Relaxed point defects in In4SnSe8 (P-4)

Each is one defect in a periodic cell, named by the atoms that it adds and removes. Nearby atoms may have rearranged, and its site needn't be the most stable one. Unless it was free, the lattice is the bulk crystal's, which may come from another functional.

One Se vacancy (In16Se31Sn4, charge +2), loosely relaxed in r2SCAN+rVV10:
51
Lattice="-11.6854 0 0 0 -11.6854 0 -5.8427 -5.8427 11.1669" pbc="T T T"
In -0.037 -5.846 0.007
In -8.697 -3.041 0.025
In -5.829 -11.711 0.078
In -8.758 -8.707 0.117
Se -1.635 -1.259 1.441
Se -4.171 -4.532 1.497
Se -10.067 -10.49 1.564
Se -4.204 -10.377 1.628
Se -1.579 -7.255 1.638
Se -10.123 -4.556 1.626
Se -7.392 -1.452 1.613
Se -7.412 -7.145 1.668
In -12.016 -9.269 2.736
In -11.736 -2.822 2.864
In -5.791 -8.767 3.086
In -5.725 -3.002 3.067
Se -13.395 -4.406 3.963
Se -10.107 -13.002 4.115
Se -4.113 -13.106 4.226
Se -7.453 -10.337 4.183
Se -7.402 -4.545 4.179
Se -4.123 -7.27 4.288
Se -13.412 -10.106 4.621
Sn -5.801 -11.719 5.521
Sn -11.709 -11.769 5.619
Sn -5.801 -5.901 5.613
Sn -12.222 -4.577 6.153
Se -9.846 -3.969 6.512
Se -10.341 -10.114 6.948
Se -4.337 -10.129 6.885
Se -7.25 -7.513 6.949
Se -12.796 -6.921 6.926
Se -7.108 -13.34 6.97
Se -4.461 -4.233 6.996
Se -12.925 -13.481 7.134
In -8.846 -5.828 8.015
In -8.737 -11.74 8.073
In -14.708 -11.863 8.182
In -14.717 -5.909 8.266
Se -7.213 -15.926 9.498
Se -13.046 -10.214 9.532
Se -10.434 -7.38 9.501
Se -10.339 -13.334 9.563
Se -7.171 -10.119 9.553
Se -16.192 -7.618 9.579
Se -13.112 -15.99 9.727
Se -16.265 -13.385 9.658
In -8.811 -8.728 11.03
In -5.85 -5.888 10.979
In -8.787 -14.653 11.139
In -11.656 -11.735 11.155

One Se vacancy (In16Se31Sn4, charge -2), relaxed in r2SCAN+rVV10:
51
Lattice="-11.6854 0 0 0 -11.6854 0 -5.8427 -5.8427 11.1669" pbc="T T T"
In -2.831 -8.766 0.002
In -5.881 -5.909 0.015
In -2.938 -2.911 0.021
In -11.228 -11.545 0.276
In -9.378 -9.037 0.548
Se -7.429 -7.275 1.534
Se -10.093 -4.557 1.508
Se -7.451 -1.385 1.529
Se -1.548 -1.385 1.535
Se -4.242 -10.335 1.562
Se -1.529 -7.129 1.562
Se -4.258 -4.554 1.579
In -11.129 -8.525 2.754
In -5.838 -8.737 3.008
In -11.723 -2.979 2.969
In -5.822 -2.922 2.999
Se -12.885 -10.148 3.774
Se -4.197 -13.02 4.139
Se -10.019 -13.194 4.177
Se -7.487 -10.296 4.173
Se -13.357 -4.484 4.208
Se -7.46 -4.424 4.219
Se -4.207 -7.274 4.295
Se -9.947 -6.972 4.428
Sn -11.603 -11.624 5.4
Sn -5.87 -11.719 5.543
Sn -5.838 -5.821 5.597
Sn -11.774 -5.806 5.687
Se -13.048 -13.239 6.756
Se -7.223 -13.372 6.928
Se -4.49 -10.102 6.942
Se -10.285 -10.032 6.872
Se -13.122 -7.505 7
Se -7.25 -7.401 7.001
Se -4.43 -4.205 6.95
Se -10.609 -4.182 7.264
In -14.607 -11.748 8.112
In -8.795 -11.722 8.054
In -14.692 -5.907 8.231
In -8.802 -5.743 8.181
Se -7.27 -10.077 9.514
Se -16.275 -7.581 9.512
Se -16.135 -13.322 9.646
Se -10.315 -13.28 9.605
Se -13.002 -10.156 9.557
Se -10.385 -7.409 9.624
Se -7.177 -16.023 9.663
Se -13.427 -15.91 9.908
In -5.869 -11.671 11.04
In -14.636 -8.792 11.073
In -11.743 -17.457 11.152

One Se vacancy (In16Se31Sn4, charge +1, atomic moments summing to 0.6 μB), relaxed in r2SCAN+rVV10:
51
Lattice="-11.6854 0 0 0 -11.6854 0 -5.8427 -5.8427 11.1669" pbc="T T T"
In -8.75 -8.717 0.047
In -11.686 -5.808 0.026
In -5.83 -11.698 0.068
In -8.685 -3.012 0.083
Se -10.067 -10.455 1.548
Se -4.169 -4.543 1.504
Se -1.608 -1.286 1.498
Se -4.195 -10.35 1.592
Se -7.418 -7.157 1.622
Se -1.602 -7.238 1.578
Se -7.371 -1.416 1.647
Se -10.095 -4.539 1.658
In -12.042 -9.245 2.678
In -11.732 -2.858 2.998
In -5.79 -8.754 3.056
In -5.707 -3.001 3.068
Se -13.272 -4.605 3.925
Se -4.094 -13.115 4.242
Se -10.126 -12.942 4.152
Se -7.426 -10.348 4.154
Se -7.4 -4.526 4.172
Se -4.141 -7.245 4.256
Se -13.413 -10.042 4.581
Sn -5.782 -11.714 5.529
Sn -11.714 -11.661 5.645
Sn -5.814 -5.893 5.611
Sn -12.372 -4.685 6.332
Se -9.902 -4.052 6.533
Se -7.119 -13.344 6.944
Se -4.403 -10.055 6.886
Se -10.269 -10.038 6.942
Se -12.828 -7.194 6.939
Se -7.223 -7.529 6.959
Se -4.427 -4.301 7.03
Se -13.015 -13.335 7.055
In -8.856 -5.85 7.983
In -8.738 -11.737 8.057
In -14.679 -11.726 8.174
In -14.697 -6.068 8.216
Se -7.198 -15.957 9.487
Se -10.379 -13.325 9.515
Se -10.412 -7.387 9.531
Se -16.237 -13.308 9.632
Se -13.026 -10.132 9.564
Se -7.185 -10.126 9.568
Se -16.218 -7.648 9.642
Se -13.134 -16.043 9.685
In -5.862 -5.896 11.013
In -8.787 -14.64 11.07
In -11.657 -11.713 11.138
In -8.79 -8.721 11.07

One Se vacancy (In16Se31Sn4, charge -1, atomic moments summing to 0.6 μB), relaxed in r2SCAN+rVV10:
51
Lattice="-11.6854 0 0 0 -11.6854 0 -5.8427 -5.8427 11.1669" pbc="T T T"
In -2.878 -8.751 0.027
In -5.906 -5.905 0.024
In -2.93 -2.912 0.02
In -11.424 -11.534 0.18
In -9.302 -9.037 0.475
Se -10.088 -4.549 1.519
Se -7.451 -1.352 1.545
Se -4.253 -10.344 1.582
Se -7.48 -7.271 1.562
Se -1.496 -7.16 1.565
Se -4.277 -4.533 1.58
Se -1.538 -1.364 1.558
In -11.215 -8.65 2.753
In -5.858 -8.743 3.021
In -11.686 -2.974 2.998
In -5.844 -2.904 3.025
Se -12.952 -10.21 3.831
Se -9.994 -13.16 4.172
Se -4.206 -13.032 4.187
Se -7.494 -10.28 4.22
Se -13.333 -4.49 4.201
Se -7.48 -4.435 4.215
Se -4.208 -7.253 4.253
Se -9.943 -7.076 4.337
Sn -11.605 -11.659 5.442
Sn -5.859 -11.689 5.575
Sn -11.745 -5.863 5.632
Sn -5.84 -5.824 5.577
Se -13.035 -13.28 6.797
Se -4.425 -10.07 6.925
Se -10.316 -10.033 6.898
Se -4.455 -4.197 6.942
Se -7.217 -13.338 6.954
Se -13.116 -7.522 6.983
Se -7.227 -7.426 6.988
Se -10.558 -4.221 7.185
In -14.583 -11.743 8.111
In -8.799 -11.698 8.079
In -14.653 -5.867 8.171
In -8.785 -5.784 8.156
Se -7.242 -10.064 9.526
Se -7.186 -15.968 9.644
Se -16.125 -13.31 9.639
Se -10.334 -13.276 9.611
Se -13.009 -10.13 9.572
Se -16.255 -7.469 9.578
Se -10.367 -7.408 9.621
Se -13.371 -15.899 9.861
In -5.853 -11.668 11.045
In -11.731 -17.467 11.149
In -14.625 -8.778 11.11

One Sn vacancy (In16Se32Sn3, charge -4), loosely relaxed in r2SCAN+rVV10:
51
Lattice="-11.6854 0 0 0 -11.6854 0 -5.8427 -5.8427 11.1669" pbc="T T T"
In -2.882 -8.715 0.035
In -8.811 -2.981 0.028
In -11.686 -11.716 0.127
In -8.852 -8.704 0.05
Se -7.434 -1.331 1.536
Se -4.178 -10.416 1.561
Se -7.308 -7.224 1.602
Se -1.464 -7.21 1.553
Se -10.179 -4.521 1.564
Se -4.303 -4.493 1.568
Se -1.611 -1.426 1.608
Se -10.058 -10.365 1.668
In -5.703 -8.834 3.04
In -5.912 -2.891 3.037
In -11.766 -8.941 3.279
In -11.601 -2.819 3.302
Se -9.935 -12.927 4.007
Se -4.202 -13.109 4.239
Se -7.428 -10.289 4.239
Se -13.709 -10.073 4.185
Se -10.06 -7.249 4.185
Se -13.288 -4.534 4.154
Se -7.508 -4.459 4.228
Se -4.066 -7.426 4.383
Sn -5.797 -5.883 5.501
Sn -5.83 -11.719 5.619
Sn -11.669 -5.876 5.575
Se -7.181 -7.502 6.921
Se -10.289 -4.225 6.94
Se -4.565 -4.163 6.93
Se -12.959 -13.57 6.96
Se -7.257 -13.288 7.012
Se -10.547 -9.892 7.014
Se -4.499 -10.15 7.098
Se -13.076 -7.403 7.05
In -14.337 -11.788 7.79
In -9.033 -11.595 7.753
In -8.732 -5.887 8.099
In -14.595 -5.662 8.127
Se -16.101 -13.194 9.548
Se -7.282 -10.16 9.516
Se -7.177 -15.996 9.644
Se -13.029 -15.833 9.633
Se -10.315 -13.308 9.576
Se -13.04 -10.067 9.577
Se -10.347 -7.424 9.566
Se -16.143 -7.335 9.621
In -11.681 -17.498 11.132
In -11.676 -11.694 11.071
In -5.857 -11.672 11.066
In -8.753 -8.799 11.116

One Sn vacancy (In16Se32Sn3, charge -5, atomic moments summing to 0.6 μB), loosely relaxed in r2SCAN+rVV10:
51
Lattice="-11.6854 0 0 0 -11.6854 0 -5.8427 -5.8427 11.1669" pbc="T T T"
In -8.886 -8.702 0.068
In -11.647 -0.13 0.196
Se -4.203 -10.388 1.532
Se -1.486 -7.201 1.522
Se -10.213 -4.478 1.538
Se -7.456 -1.33 1.519
Se -7.356 -7.247 1.63
Se -4.318 -4.487 1.588
Se -10.061 -10.33 1.692
Se -1.696 -1.441 1.665
In -5.744 -8.847 3.046
In -5.907 -2.871 3.027
In -11.77 -8.918 3.258
In -11.659 -2.812 3.323
Se -9.953 -12.954 4.018
Se -10.021 -7.263 4.111
Se -4.177 -13.11 4.193
Se -13.707 -10.049 4.176
Se -13.271 -4.581 4.188
Se -7.523 -4.418 4.233
Se -7.406 -10.337 4.271
Se -4.093 -7.425 4.368
Sn -5.815 -5.869 5.485
Sn -11.6 -5.903 5.594
Sn -5.758 -11.721 5.666
Se -13.003 -13.542 6.923
Se -7.209 -7.477 6.907
Se -4.556 -4.167 6.91
Se -7.246 -13.289 7.035
Se -10.538 -9.883 6.983
Se -10.276 -4.192 6.992
Se -13.075 -7.417 7.059
Se -4.466 -10.084 7.152
In -9.049 -11.616 7.708
In -14.286 -11.709 7.803
In -8.7 -5.835 8.135
In -14.6 -5.686 8.109
Se -10.298 -13.358 9.503
Se -16.077 -13.159 9.544
Se -7.326 -10.155 9.517
Se -13.069 -15.832 9.636
Se -12.974 -10.072 9.598
Se -16.129 -7.377 9.574
Se -10.33 -7.404 9.572
Se -7.122 -16.03 9.686
In -5.867 -11.656 11.045
In -11.701 -17.495 11.119
In -11.646 -11.775 11.094
In -8.779 -8.806 11.15
In -8.711 -14.566 11.152
In -14.639 -8.841 11.151

One In vacancy (In15Se32Sn4, charge -3), relaxed in r2SCAN+rVV10:
51
Lattice="-11.6854 0 0 0 -11.6854 0 -5.8427 -5.8427 11.1669" pbc="T T T"
In -11.686 -5.832 0.011
In -8.846 -8.876 0.082
In -2.863 -2.819 0.089
Se -10.234 -10.426 1.473
Se -7.411 -1.363 1.54
Se -1.447 -1.274 1.452
Se -4.256 -10.333 1.552
Se -7.437 -7.195 1.551
Se -1.583 -7.202 1.569
Se -10.081 -4.483 1.567
Se -4.238 -4.521 1.572
In -11.561 -8.817 2.942
In -11.807 -2.869 2.934
In -5.879 -8.798 3.006
In -5.805 -2.903 3.009
Se -4.183 -13.02 4.187
Se -7.501 -10.366 4.183
Se -4.245 -7.284 4.228
Se -10.042 -7.204 4.217
Se -13.315 -4.497 4.199
Se -7.449 -4.426 4.204
Se -10.095 -13.173 4.268
Se -13.282 -10.206 4.259
Sn -11.688 -11.687 5.55
Sn -5.845 -11.694 5.586
Sn -11.682 -5.85 5.589
Sn -5.847 -5.846 5.594
Se -10.281 -10.08 6.941
Se -7.297 -7.442 6.911
Se -4.38 -4.235 6.872
Se -7.153 -13.363 7.002
Se -13.076 -13.286 6.972
Se -4.538 -10.022 6.99
Se -13.029 -7.487 6.983
Se -10.343 -4.202 6.975
In -8.75 -11.728 8.123
In -14.624 -11.639 8.133
In -14.672 -5.949 8.195
In -8.704 -5.725 8.215
Se -13.059 -15.922 9.588
Se -16.149 -13.251 9.618
Se -10.322 -13.277 9.623
Se -13.049 -10.075 9.616
Se -7.234 -10.108 9.613
Se -10.324 -7.44 9.592
Se -7.105 -16.135 9.744
Se -16.27 -7.232 9.716
In -8.643 -14.687 11.089
In -14.737 -8.667 11.079
In -11.685 -5.835 11.13
In -11.69 -11.677 11.161

One In vacancy (In15Se32Sn4, charge -2, atomic moments summing to 0.6 μB), relaxed in r2SCAN+rVV10:
51
Lattice="-11.6854 0 0 0 -11.6854 0 -5.8427 -5.8427 11.1669" pbc="T T T"
In -11.685 -5.833 0.012
In -8.84 -8.866 0.08
In -2.878 -2.826 0.071
Se -1.445 -1.258 1.437
Se -10.206 -10.44 1.478
Se -4.25 -10.334 1.547
Se -7.418 -1.346 1.546
Se -7.433 -7.188 1.55
Se -1.582 -7.199 1.572
Se -10.089 -4.481 1.577
Se -4.237 -4.512 1.573
In -11.565 -8.823 2.932
In -11.801 -2.869 2.944
In -5.869 -8.789 2.998
In -5.816 -2.899 3.003
Se -4.175 -13.036 4.194
Se -7.498 -10.352 4.184
Se -13.282 -10.234 4.235
Se -4.233 -7.271 4.22
Se -10.054 -7.209 4.221
Se -13.332 -4.495 4.201
Se -7.465 -4.416 4.206
Se -10.092 -13.167 4.266
Sn -11.685 -11.693 5.562
Sn -5.839 -11.687 5.584
Sn -11.695 -5.852 5.595
Sn -5.854 -5.845 5.571
Se -10.276 -10.067 6.927
Se -7.27 -7.446 6.923
Se -4.401 -4.237 6.892
Se -13.067 -13.297 6.979
Se -7.156 -13.349 6.997
Se -4.509 -10.02 6.982
Se -13.066 -7.494 6.972
Se -10.336 -4.205 6.964
In -14.62 -11.655 8.144
In -8.752 -11.712 8.128
In -14.676 -5.939 8.216
In -8.708 -5.737 8.209
Se -13.057 -15.918 9.582
Se -16.16 -13.259 9.616
Se -10.321 -13.278 9.612
Se -13.045 -10.07 9.611
Se -7.218 -10.096 9.61
Se -10.334 -7.439 9.578
Se -16.295 -7.243 9.74
Se -7.105 -16.185 9.786
In -8.643 -14.673 11.086
In -14.721 -8.679 11.093
In -11.684 -5.833 11.126
In -11.684 -11.676 11.158

One interstitial Se atom (In16Se33Sn4, charge -2), relaxed in r2SCAN+rVV10:
53
Lattice="-11.6854 0 0 0 -11.6854 0 -5.8427 -5.8427 11.1669" pbc="T T T"
In -8.499 -8.778 0.34
In -5.948 -11.39 0.423
Se -10.389 -10.386 1.413
Se -7.237 -6.672 1.381
Se -3.892 -10.09 1.485
Se -1.632 -7.126 1.456
Se -4.187 -4.562 1.459
Se -7.498 -1.611 1.492
Se -10.166 -4.503 1.612
Se -1.643 -1.342 1.57
Se -7.361 -10.115 2.412
In -5.586 -8.328 2.666
In -11.845 -8.824 2.928
In -5.851 -3.067 2.929
In -11.699 -2.852 3.081
Se -4.337 -12.95 3.907
Se -10.12 -7.368 4.124
Se -13.353 -4.501 4.093
Se -10.083 -12.938 4.238
Se -13.44 -10.279 4.273
Se -7.465 -4.43 4.326
Se -4.194 -7.298 4.493
Se -7.849 -10.522 5.37
Sn -11.736 -5.913 5.455
Sn -11.783 -11.646 5.641
Sn -5.831 -11.948 5.714
Sn -5.857 -5.796 5.72
Se -13.128 -13.443 6.844
Se -10.388 -4.252 6.8
Se -13.134 -7.459 6.899
Se -4.422 -10.227 6.958
Se -7.305 -7.474 6.961
Se -4.403 -4.142 6.987
Se -10.693 -10.049 7.266
Se -6.913 -13.536 7.381
In -8.548 -11.527 7.693
In -8.977 -5.923 8.102
In -14.617 -11.862 8.16
In -14.516 -5.751 8.193
Se -10.21 -13.164 9.305
Se -7.235 -16.048 9.37
Se -13.117 -10.003 9.366
Se -7.148 -10.012 9.537
Se -16.182 -7.407 9.495
Se -12.953 -15.872 9.629
Se -16.019 -13.348 9.843
Se -10.483 -7.259 9.824
In -11.53 -11.51 10.773
In -8.653 -14.48 10.861
In -6.007 -5.915 11.018
In -5.845 -11.645 11.106
In -14.713 -8.905 11.062
In -8.77 -8.729 11.102

One interstitial Se atom (In16Se33Sn4, charge -1, atomic moments summing to 0.6 μB), relaxed in r2SCAN+rVV10:
53
Lattice="-11.6854 0 0 0 -11.6854 0 -5.8427 -5.8427 11.1669" pbc="T T T"
In -5.908 -11.472 0.421
In -8.567 -8.752 0.388
Se -1.636 -7.13 1.436
Se -7.245 -6.701 1.42
Se -10.353 -10.4 1.483
Se -3.939 -10.09 1.491
Se -4.188 -4.567 1.452
Se -7.493 -1.589 1.524
Se -1.65 -1.334 1.544
Se -10.152 -4.497 1.56
Se -7.319 -10.081 2.594
In -5.538 -8.284 2.717
In -11.849 -8.797 2.945
In -5.832 -3.074 2.942
In -11.736 -2.891 3.033
Se -4.309 -12.959 3.916
Se -10.12 -7.334 4.12
Se -13.373 -4.529 4.072
Se -10.119 -13.001 4.208
Se -13.453 -10.256 4.278
Se -7.45 -4.433 4.336
Se -4.135 -7.27 4.531
Se -7.887 -10.617 5.162
Sn -11.735 -5.888 5.462
Sn -11.801 -11.678 5.59
Sn -5.808 -11.943 5.69
Sn -5.837 -5.794 5.735
Se -10.401 -4.232 6.828
Se -13.127 -13.435 6.86
Se -4.456 -10.203 6.949
Se -7.3 -7.489 6.939
Se -13.114 -7.431 6.934
Se -4.403 -4.121 7.005
Se -10.606 -10.036 7.135
Se -6.949 -13.497 7.35
In -8.623 -11.58 7.776
In -14.628 -11.839 8.148
In -8.963 -5.921 8.077
In -14.502 -5.716 8.219
Se -10.255 -13.195 9.311
Se -13.088 -10.007 9.348
Se -7.226 -16.049 9.372
Se -7.17 -10.018 9.5
Se -16.171 -7.392 9.491
Se -12.967 -15.863 9.747
Se -16.029 -13.348 9.822
Se -10.483 -7.276 9.785
In -11.555 -11.525 10.796
In -8.657 -14.498 10.859
In -14.68 -8.871 11.041
In -5.974 -5.897 11.032
In -5.852 -11.642 11.078
In -8.778 -8.73 11.083

One interstitial Sn atom (In16Se32Sn5, charge +4), relaxed in r2SCAN+rVV10:
53
Lattice="-11.6854 0 0 0 -11.6854 0 -5.8427 -5.8427 11.1669" pbc="T T T"
Se -10.076 -10.391 1.534
Se -4.213 -10.401 1.536
Se -7.44 -7.149 1.53
Se -1.626 -7.144 1.521
Se -10.06 -4.506 1.538
Se -4.222 -4.549 1.546
Se -7.456 -1.334 1.523
Se -1.608 -1.3 1.537
In -11.797 -8.861 2.812
In -5.727 -8.673 2.819
In -11.685 -2.903 2.932
In -5.845 -2.942 2.919
Se -7.414 -10.38 4.021
Se -10.115 -7.159 4.021
Se -4.22 -13.03 4.075
Se -13.312 -4.512 4.063
Se -7.472 -4.488 4.14
Se -10.063 -13.036 4.155
Se -13.396 -10.124 4.318
Se -4.138 -7.415 4.34
Sn -11.829 -11.766 5.405
Sn -5.711 -5.761 5.398
Sn -8.757 -8.764 5.515
Sn -5.763 -11.842 5.648
Sn -11.778 -5.713 5.641
Se -7.353 -13.405 6.803
Se -10.181 -4.141 6.765
Se -4.518 -10.089 6.93
Se -13.023 -7.454 6.946
Se -12.981 -13.326 6.988
Se -10.365 -10.093 7.021
Se -7.15 -7.439 7.036
Se -4.543 -4.193 6.958
In -14.631 -11.727 8.106
In -14.594 -5.794 8.095
In -8.656 -11.769 8.234
In -8.874 -5.757 8.219
Se -13 -15.891 9.527
Se -7.168 -15.921 9.519
Se -16.222 -13.31 9.541
Se -10.375 -13.278 9.529
Se -13.043 -10.09 9.503
Se -16.186 -7.423 9.5
Se -7.154 -10.063 9.554
Se -10.379 -7.451 9.55
In -14.608 -14.605 11.114
In -8.775 -14.61 11.108
In -17.5 -11.68 11.125
In -11.689 -11.647 11.103
In -14.614 -8.759 11.09
In -8.768 -8.757 11.149
In -5.843 -5.862 11.095
In -11.716 -5.832 11.115

One interstitial Sn atom (In16Se32Sn5, charge +2), relaxed in r2SCAN+rVV10:
53
Lattice="-11.6854 0 0 0 -11.6854 0 -5.8427 -5.8427 11.1669" pbc="T T T"
In -8.796 -8.798 0.008
In -0.038 -5.871 0.032
In -2.891 -8.783 0.076
Se -4.26 -4.563 1.503
Se -1.622 -1.369 1.522
Se -7.453 -1.344 1.512
Se -10.096 -10.439 1.583
Se -4.221 -10.421 1.595
Se -7.462 -7.176 1.566
Se -10.09 -4.538 1.568
Se -1.605 -7.184 1.671
In -5.766 -8.7 2.922
In -5.863 -2.946 2.901
In -11.75 -8.92 3.001
In -11.703 -2.954 2.955
Se -7.399 -10.499 3.888
Se -4.208 -13.158 4.143
Se -13.289 -4.582 4.094
Se -7.457 -4.484 4.143
Se -10.152 -13.074 4.227
Se -10.036 -7.327 4.189
Se -13.45 -10.289 4.279
Se -4.169 -7.341 4.335
Sn -11.973 -11.928 5.543
Sn -5.821 -11.827 5.549
Sn -5.657 -5.624 5.49
Sn -11.712 -5.844 5.612
Sn -8.619 -9.009 5.929
Se -7.342 -13.406 6.819
Se -10.287 -4.155 6.822
Se -4.226 -4.055 6.845
Se -13.336 -13.529 6.931
Se -4.591 -10.11 6.923
Se -13.032 -7.511 6.965
Se -10.75 -10.385 7.205
Se -6.913 -7.128 7.157
In -14.745 -11.772 8.127
In -14.575 -5.816 8.108
In -8.826 -11.859 8.181
In -8.791 -5.679 8.185
Se -13.113 -10.16 9.515
Se -7.242 -10.183 9.538
Se -16.161 -7.429 9.54
Se -10.333 -7.408 9.509
Se -13.014 -15.912 9.586
Se -7.144 -15.867 9.6
Se -10.387 -13.413 9.631
Se -16.287 -13.343 9.628
In -11.73 -11.713 11.096
In -14.623 -8.799 11.127
In -8.789 -8.79 11.1
In -5.854 -5.883 11.117
In -11.68 -5.839 11.131

One interstitial Sn atom (In16Se32Sn5, charge +3, atomic moments summing to 0.7 μB), relaxed in r2SCAN+rVV10:
53
Lattice="-11.6854 0 0 0 -11.6854 0 -5.8427 -5.8427 11.1669" pbc="T T T"
In -8.792 -8.806 0.008
In -2.933 -8.805 0.011
In -11.695 -5.871 0.03
Se -4.253 -4.585 1.543
Se -7.462 -1.377 1.545
Se -1.62 -1.344 1.538
Se -10.108 -10.434 1.585
Se -4.211 -10.441 1.59
Se -7.449 -7.194 1.573
Se -1.65 -7.185 1.598
Se -10.074 -4.526 1.57
In -11.811 -8.903 2.911
In -5.747 -8.725 2.894
In -5.86 -2.98 2.947
In -11.698 -2.929 2.962
Se -7.398 -10.486 3.968
Se -10.143 -7.186 4.03
Se -4.209 -13.134 4.138
Se -13.337 -4.517 4.095
Se -10.109 -13.063 4.214
Se -7.465 -4.528 4.18
Se -13.424 -10.219 4.353
Se -4.16 -7.413 4.373
Sn -11.881 -11.847 5.52
Sn -5.699 -5.748 5.491
Sn -5.794 -11.868 5.618
Sn -8.753 -8.844 5.647
Sn -11.774 -5.772 5.614
Se -7.348 -13.443 6.831
Se -10.239 -4.171 6.8
Se -4.419 -4.155 6.946
Se -13.151 -13.446 6.982
Se -4.567 -10.13 6.951
Se -13.03 -7.486 6.956
Se -7.045 -7.341 7.148
Se -10.531 -10.242 7.162
In -14.702 -11.782 8.137
In -14.57 -5.814 8.125
In -8.726 -11.841 8.235
In -8.847 -5.749 8.217
Se -13.081 -10.16 9.518
Se -16.166 -7.437 9.529
Se -13.004 -15.92 9.594
Se -7.166 -15.916 9.564
Se -10.395 -13.37 9.58
Se -16.265 -13.35 9.618
Se -7.2 -10.141 9.573
Se -10.373 -7.453 9.554
In -11.715 -11.712 11.117
In -14.618 -8.799 11.113
In -8.791 -8.797 11.148
In -5.854 -5.889 11.112
In -11.704 -5.864 11.159

One interstitial In atom (In17Se32Sn4, charge +3), relaxed in r2SCAN+rVV10:
53
Lattice="-11.6854 0 0 0 -11.6854 0 -5.8427 -5.8427 11.1669" pbc="T T T"
Se -10.079 -10.376 1.532
Se -4.207 -10.41 1.534
Se -7.434 -7.17 1.531
Se -1.628 -7.141 1.52
Se -10.074 -4.503 1.543
Se -4.222 -4.544 1.538
Se -7.437 -1.345 1.528
Se -1.607 -1.304 1.532
In -11.779 -8.83 2.844
In -5.742 -8.713 2.852
In -5.835 -2.947 2.947
In -11.693 -2.901 2.954
Se -7.406 -10.405 4.002
Se -10.128 -7.13 3.999
Se -4.201 -13.069 4.124
Se -13.334 -4.473 4.106
Se -7.478 -4.493 4.14
Se -10.056 -13.039 4.157
Se -13.375 -10.176 4.278
Se -4.154 -7.369 4.297
Sn -11.785 -11.747 5.448
Sn -5.751 -5.785 5.439
In -8.758 -8.76 5.517
Sn -5.78 -11.799 5.61
Sn -11.763 -5.748 5.601
Se -7.311 -13.391 6.826
Se -10.224 -4.148 6.788
Se -4.516 -10.068 6.918
Se -13.026 -7.471 6.928
Se -4.515 -4.195 6.938
Se -13.017 -13.331 6.962
Se -10.395 -10.105 7.04
Se -7.123 -7.422 7.057
In -14.624 -11.701 8.087
In -14.596 -5.814 8.08
In -8.696 -11.766 8.19
In -8.837 -5.754 8.176
Se -13.008 -15.907 9.525
Se -7.165 -15.904 9.526
Se -16.21 -13.29 9.535
Se -10.379 -13.289 9.535
Se -13.047 -10.086 9.522
Se -7.173 -10.079 9.541
Se -16.181 -7.422 9.519
Se -10.36 -7.435 9.536
In -14.608 -14.605 11.106
In -8.777 -14.609 11.116
In -11.692 -11.658 11.108
In -5.822 -11.677 11.12
In -14.616 -8.759 11.109
In -8.768 -8.756 11.136
In -5.846 -5.852 11.1
In -11.707 -5.838 11.111

One interstitial In atom (In17Se32Sn4, charge +1), loosely relaxed in r2SCAN+rVV10:
53
Lattice="-11.6854 0 0 0 -11.6854 0 -5.8427 -5.8427 11.1669" pbc="T T T"
In -2.968 -8.785 0.034
In -8.81 -2.938 0.049
In -11.752 -11.737 0.143
In -5.882 -5.826 0.132
Se -4.286 -10.481 1.53
Se -10.036 -10.329 1.523
Se -7.547 -7.284 1.526
Se -1.597 -7.128 1.525
Se -7.403 -1.342 1.548
Se -10.159 -4.569 1.56
Se -4.189 -4.486 1.575
Se -1.721 -1.439 1.594
In -5.882 -8.853 2.884
In -11.675 -8.74 2.884
In -11.831 -3.065 3.08
In -5.731 -2.841 3.064
Se -10.145 -13.05 3.981
Se -7.421 -4.546 3.951
Se -13.335 -10.218 4.105
Se -4.226 -7.381 4.126
Se -7.408 -10.494 4.174
Se -10.16 -7.093 4.175
Se -4.245 -12.95 4.314
Se -13.316 -4.661 4.304
Sn -11.783 -11.746 5.385
Sn -5.786 -5.832 5.374
In -8.778 -8.793 5.534
Sn -5.792 -11.805 6.098
Sn -11.786 -5.808 6.098
Se -7.713 -13.684 6.718
Se -9.872 -3.921 6.689
Se -4.054 -9.775 6.753
Se -13.559 -7.811 6.775
Se -12.962 -13.269 6.997
Se -10.454 -10.157 7.044
Se -7.109 -7.426 7.046
Se -4.63 -4.299 6.987
In -14.467 -11.493 8.088
In -14.818 -6.072 8.093
In -8.703 -5.596 8.144
In -8.883 -11.994 8.15
Se -13.112 -16.1 9.386
Se -16.122 -13.19 9.409
Se -7.277 -10.256 9.411
Se -10.264 -7.363 9.429
Se -7.089 -15.884 9.703
Se -10.524 -13.363 9.697
Se -12.941 -10.014 9.703
Se -16.363 -7.535 9.708
In -14.618 -14.659 10.968
In -8.767 -8.818 11.041
In -11.723 -5.899 11.039
In -5.832 -11.714 11.051

Se in place of one Sn atom (In16Se33Sn3, charge +2), loosely relaxed in r2SCAN+rVV10:
52
Lattice="-11.6854 0 0 0 -11.6854 0 -5.8427 -5.8427 11.1669" pbc="T T T"
In -5.842 -11.671 0.021
In -8.764 -8.755 0.04
In -5.848 -5.827 0.037
In -2.943 -2.906 0.006
Se -10.091 -10.387 1.603
Se -4.229 -10.335 1.606
Se -7.451 -7.154 1.615
Se -1.584 -7.191 1.595
Se -10.083 -4.524 1.571
Se -4.213 -4.525 1.607
Se -7.446 -1.344 1.599
Se -1.581 -1.312 1.572
In -11.649 -8.766 3.029
In -11.734 -2.968 2.974
In -5.829 -2.927 3.034
In -5.846 -8.746 3.057
Se -4.2 -13.079 4.226
Se -7.482 -10.295 4.226
Se -4.184 -7.189 4.207
Se -13.33 -4.484 4.218
Se -7.487 -4.494 4.174
Se -10.114 -13.102 4.329
Se -13.264 -10.408 4.309
Se -10.025 -7.315 4.335
Se -11.715 -11.778 5.544
Sn -5.842 -11.688 5.578
Sn -11.683 -5.849 5.602
Sn -5.819 -5.812 5.614
Se -10.395 -10.181 6.695
Se -13.054 -13.325 6.858
Se -7.212 -13.347 6.937
Se -4.464 -10.025 6.921
Se -10.319 -4.185 6.943
Se -13.064 -7.491 6.961
Se -7.168 -7.464 6.992
Se -4.45 -4.146 6.978
In -8.768 -11.724 8.106
In -14.618 -11.642 8.123
In -14.603 -5.838 8.124
In -8.761 -5.818 8.111
Se -7.226 -10.076 9.548
Se -13.038 -15.921 9.603
Se -7.18 -15.894 9.566
Se -16.163 -13.271 9.58
Se -10.383 -13.246 9.576
Se -12.995 -10.094 9.566
Se -16.192 -7.435 9.574
Se -10.353 -7.416 9.581
In -5.861 -11.679 11.132
In -14.597 -8.755 11.147
In -5.844 -5.821 11.127
In -8.778 -14.595 11.151
